Relaxed crystal structures

CuBe2InS4 (I-42m), relaxed in r2SCAN:
{"group": "I-42m", "cell": {"a": 5.143, "c": 10.654}, "sites": [["Cu", "2a", 0, 0, 0], ["Be", "4d", 0, 0.5, 0.25], ["In", "2b", 0, 0, 0.5], ["S", "8i", 0.2358, 0.2358, 0.1427]]}
